Relaxed structures from a DFT study of an interstitial N2 molecule in amorphous Ga-Zn oxide (Ga:Zn = 2:1)

They can include metastable forms and reference structures, such as a clean host or a free molecule. Learned potentials proposed many of the starting structures, and made any amorphous part.

A periodic cell (Ga48N2O96Zn24), relaxed in r2SCAN:
170
Lattice="12.9388 0 0 0 12.9388 0 0 0 12.9388" pbc="T T T"
Zn 0.536 2.977 0.053
O 1.307 8.828 0.138
O 10.103 12.307 0.077
O 7.497 1.161 0.21
O 3.848 5.384 0.163
Ga 5.464 4.469 0.259
O 4.325 8.268 0.256
O 8.978 4.772 0.404
Zn 3.677 12.662 0.507
Ga 9.219 0.849 0.742
O 6.946 9.345 0.84
Ga 5.164 9.794 0.833
O 11.772 10.113 1.077
O 6.161 5.922 1.154
Ga 10.085 6.079 1.192
Ga 1.009 7.386 1.24
O 5.275 2.969 1.27
Ga 4.426 6.815 1.381
O 1.853 12.423 1.353
Ga 6.219 1.418 1.485
O 10.405 2.099 1.485
O 9.738 7.818 1.641
Ga 10.602 11.546 1.675
O 4.949 0.16 1.826
O 0.522 2.523 1.903
O 2.59 7.11 2.144
Ga 11.962 1.491 2.237
Zn 8.232 8.896 2.191
O 12.135 12.575 2.171
O 12.507 7.482 2.324
Ga 11.203 8.813 2.312
O 10.861 5.009 2.41
O 9.222 12.883 2.479
O 4.766 9.895 2.605
O 9.701 10.242 2.657
O 2.934 4.173 2.811
Ga 0.85 11.935 2.84
Zn 6.623 5.521 3.011
Zn 4.476 3.207 3.127
O 7.075 1.415 3.189
Ga 1.226 3.591 3.213
O 1.153 10.102 3.202
O 4.849 6.62 3.264
Zn 3.048 10.05 3.318
Ga 2.646 5.885 3.526
O 0.863 5.295 3.719
O 8.317 6.14 3.651
Ga 7.815 12.687 3.679
Zn 4.676 12.831 3.731
Ga 9.689 4.901 3.801
Zn 9.766 1.635 3.896
O 11.682 1.76 4.045
O 5.965 4.05 4.029
O 7.473 8.998 3.978
Zn 12.356 6.476 4.088
Ga 5.91 9.937 4.094
O 11.486 9.172 4.185
O 6.365 11.718 4.173
O 3.261 11.7 4.303
O 9.013 3.305 4.397
O 0.798 12.701 4.536
O 4.696 1.7 4.571
Zn 9.79 10.022 4.565
Ga 6.511 2.459 4.666
Ga 0.312 9.312 4.707
O 1.339 2.748 4.845
O 10.844 5.725 5.049
Ga 4.783 7.16 5.018
Zn 7.838 7.413 5.029
O 8.832 0.365 5.09
Ga 0.143 1.337 5.162
O 4.682 9.02 5.195
O 3.16 6.29 5.285
O 0.667 7.609 5.309
Ga 2.168 11.814 5.789
O 6.246 6.753 6.016
O 0.897 10.434 6.054
O 9.068 10.675 6.133
Zn 3.747 1.684 6.245
Zn 8.869 3.22 6.329
O 7.08 2.344 6.393
O 9.233 7.905 6.438
Ga 1.155 3.555 6.549
Ga 9.9 6.176 6.501
Ga 1.84 6.705 6.54
O 2.162 0.542 6.711
O 8.407 5.083 6.7
Ga 9.075 12.45 6.657
O 12.743 2.222 6.819
O 0.582 5.274 6.988
O 2.901 3.25 7.064
Zn 4.128 9.317 7.094
O 3.493 11.107 7.073
Ga 6.797 5.669 7.399
O 10.688 12.717 7.436
Ga 9.197 9.427 7.493
O 2.425 8.199 7.56
Zn 0.903 9.364 7.638
O 4.931 0.904 7.713
O 9.827 2.415 7.72
O 7.621 12.652 7.811
Ga 6.722 1.359 7.886
Ga 11.419 1.467 7.977
O 10.67 5.657 8.088
O 5.657 4.479 8.209
O 2.954 5.795 8.156
Ga 3.799 4.206 8.347
O 12.735 7.785 8.343
Ga 4.141 12.282 8.307
Ga 1.521 0.757 8.445
Ga 12.47 5.993 8.394
O 4.869 8.163 8.473
O 7.73 9.76 8.536
O 10.655 10.008 8.46
O 12.775 0.184 8.617
O 7.6 6.661 8.783
Ga 11.643 11.645 8.752
Ga 3.334 7.356 9.06
O 0.147 10.373 9.116
Zn 6.619 8.273 9.195
Ga 7.248 11.411 9.172
Ga 9.31 6.198 9.316
O 5.377 11.372 9.381
O 2.686 12.61 9.418
O 7.357 2.151 9.506
O 1.458 2.305 9.463
Zn 9.426 3.013 9.5
Ga 11.753 8.866 9.465
O 11.37 2.201 9.774
Zn 6.065 3.591 9.945
O 10.263 7.64 9.882
O 4.071 3.284 9.994
O 12.821 5.297 10.051
Zn 1.716 11.031 10.125
Zn 12.887 3.334 10.222
O 9.065 4.709 10.373
O 3.12 9.684 10.423
O 10.907 12.214 10.381
N 5.26 0.801 10.727
O 7.887 12.105 10.712
Ga 2.712 2.324 10.835
O 2.844 6.869 10.781
Ga 4.782 10.351 10.833
O 6.192 9.154 10.919
Zn 7.916 1.041 11.116
Ga 11.228 0.897 11.173
O 11.841 9.007 11.318
Zn 9.534 11.309 11.414
O 1.842 3.715 11.74
O 6.474 4.371 11.658
Ga 10.176 8.054 11.699
N 5.202 0.847 11.82
O 9.662 1.771 11.779
Ga 12.36 5.647 11.825
O 8.275 7.121 11.793
O 0.739 11.378 11.797
Ga 8.049 5.301 11.867
Ga 2.474 5.452 11.915
Zn 2.829 8.488 11.939
O 9.148 9.544 11.974
O 2.612 0.951 12.111
Ga 7.484 8.766 12.135
O 11.963 3.884 12.167
O 12.649 1.186 12.361
O 11.017 6.625 12.553
Ga 12.865 9.916 12.551
O 4.594 11.073 12.561
Ga 1.077 0.002 12.667
O 0.932 6.051 12.826
Zn 10.264 3.388 12.936

A periodic cell (Ga48N2O96Zn24), relaxed in HSE06:
170
Lattice="12.9388 0 0 0 12.9388 0 0 0 12.9388" pbc="T T T"
Zn 10.266 3.379 0.017
Zn 0.533 2.973 0.057
O 3.853 5.379 0.148
O 1.295 8.805 0.126
O 10.092 12.294 0.095
O 7.505 1.157 0.225
Ga 5.471 4.474 0.253
O 4.326 8.266 0.267
O 8.986 4.782 0.377
Zn 3.677 12.657 0.521
Ga 9.221 0.836 0.756
O 6.954 9.339 0.832
Ga 5.176 9.785 0.834
O 11.775 10.107 1.078
O 6.145 5.917 1.167
Ga 10.082 6.086 1.177
Ga 1.006 7.371 1.232
O 5.294 2.975 1.263
Ga 4.418 6.804 1.377
O 1.847 12.434 1.354
Ga 6.227 1.424 1.491
O 10.41 2.08 1.489
O 9.746 7.817 1.652
Ga 10.61 11.539 1.682
O 4.943 0.187 1.831
O 0.508 2.532 1.913
O 2.585 7.083 2.127
Ga 11.963 1.484 2.248
Zn 8.242 8.91 2.19
O 12.137 12.57 2.179
O 12.513 7.48 2.323
Ga 11.212 8.809 2.309
O 10.836 5.003 2.389
O 9.216 12.877 2.489
O 4.774 9.902 2.602
O 9.717 10.242 2.67
O 2.93 4.16 2.821
Ga 0.854 11.941 2.843
Zn 6.615 5.509 3.019
Zn 4.476 3.195 3.113
O 7.065 1.414 3.202
Ga 1.222 3.595 3.217
O 1.166 10.114 3.206
O 4.818 6.603 3.267
Zn 3.062 10.067 3.328
Ga 2.661 5.878 3.522
O 0.875 5.299 3.716
O 8.306 6.13 3.661
Ga 7.814 12.693 3.687
Zn 4.687 12.831 3.735
Ga 9.691 4.91 3.795
Zn 9.768 1.635 3.915
O 5.957 4.033 4.027
O 7.458 8.989 3.966
O 11.684 1.734 4.052
Zn 12.378 6.487 4.101
Ga 5.911 9.935 4.09
O 11.511 9.174 4.177
O 6.372 11.712 4.168
O 3.265 11.708 4.311
O 9.043 3.314 4.403
O 0.807 12.709 4.535
O 4.686 1.695 4.581
Zn 9.837 10.031 4.576
Ga 6.484 2.448 4.678
Ga 0.329 9.319 4.703
O 1.321 2.761 4.851
O 10.84 5.748 5.034
Ga 4.778 7.158 5.015
Zn 7.83 7.419 5.027
O 8.83 0.359 5.096
Ga 0.149 1.338 5.167
O 4.687 9.014 5.19
O 3.153 6.3 5.283
O 0.673 7.623 5.321
Ga 2.173 11.817 5.793
O 6.237 6.746 6.009
O 0.907 10.436 6.051
O 9.087 10.679 6.132
Zn 3.741 1.682 6.261
Zn 8.854 3.235 6.328
O 7.074 2.337 6.394
O 9.23 7.914 6.434
Ga 9.899 6.188 6.487
Ga 1.843 6.705 6.542
Ga 1.15 3.555 6.555
O 2.157 0.538 6.717
O 8.408 5.1 6.706
Ga 9.069 12.449 6.661
O 12.745 2.219 6.82
O 0.589 5.276 6.999
O 2.893 3.254 7.069
Zn 4.12 9.315 7.089
O 3.503 11.111 7.07
Ga 6.796 5.68 7.398
Ga 9.197 9.432 7.491
O 10.664 12.722 7.463
O 2.418 8.194 7.569
Zn 0.891 9.358 7.63
O 4.933 0.895 7.717
O 9.838 2.435 7.71
O 7.614 12.652 7.808
Ga 6.72 1.356 7.888
Ga 11.413 1.468 7.974
O 10.668 5.684 8.073
O 5.657 4.49 8.208
O 2.962 5.794 8.151
Ga 3.803 4.208 8.342
Ga 4.138 12.277 8.312
Ga 1.511 0.748 8.448
Ga 12.465 5.998 8.395
O 12.734 7.785 8.354
O 4.858 8.167 8.476
O 7.728 9.771 8.525
O 10.654 10.007 8.458
O 12.766 0.181 8.595
O 7.597 6.675 8.773
Ga 11.636 11.648 8.762
Ga 3.335 7.347 9.057
O 0.142 10.376 9.111
Zn 6.611 8.288 9.189
Ga 7.242 11.416 9.168
Ga 9.306 6.21 9.298
O 5.376 11.378 9.391
O 2.676 12.597 9.406
O 7.348 2.146 9.508
O 1.452 2.289 9.472
Zn 9.427 3.017 9.489
Ga 11.752 8.872 9.464
O 11.364 2.192 9.772
Zn 6.059 3.596 9.944
O 10.264 7.64 9.875
O 4.062 3.284 9.985
O 12.798 5.289 10.046
Zn 1.713 11.022 10.133
Zn 12.88 3.327 10.222
O 9.053 4.719 10.344
O 3.13 9.696 10.446
O 10.921 12.211 10.398
N 5.239 0.804 10.715
O 7.896 12.109 10.697
Ga 2.707 2.328 10.834
O 2.844 6.862 10.776
Ga 4.789 10.358 10.845
O 6.196 9.16 10.922
Zn 7.919 1.039 11.127
Ga 11.229 0.9 11.174
O 11.838 9.011 11.313
Zn 9.53 11.313 11.423
O 1.842 3.714 11.74
O 6.475 4.387 11.653
Ga 10.178 8.053 11.685
N 5.217 0.852 11.803
O 9.666 1.759 11.788
Ga 8.057 5.303 11.845
Ga 12.354 5.638 11.822
O 8.276 7.121 11.787
O 0.747 11.368 11.812
Ga 2.471 5.449 11.913
Zn 2.834 8.481 11.941
O 9.15 9.537 11.962
O 2.617 0.949 12.103
Ga 7.489 8.764 12.129
O 11.961 3.88 12.17
O 12.659 1.18 12.348
O 11.019 6.629 12.543
Ga 12.864 9.907 12.551
O 4.609 11.072 12.574
Ga 1.085 0.001 12.659
O 0.928 6.044 12.814
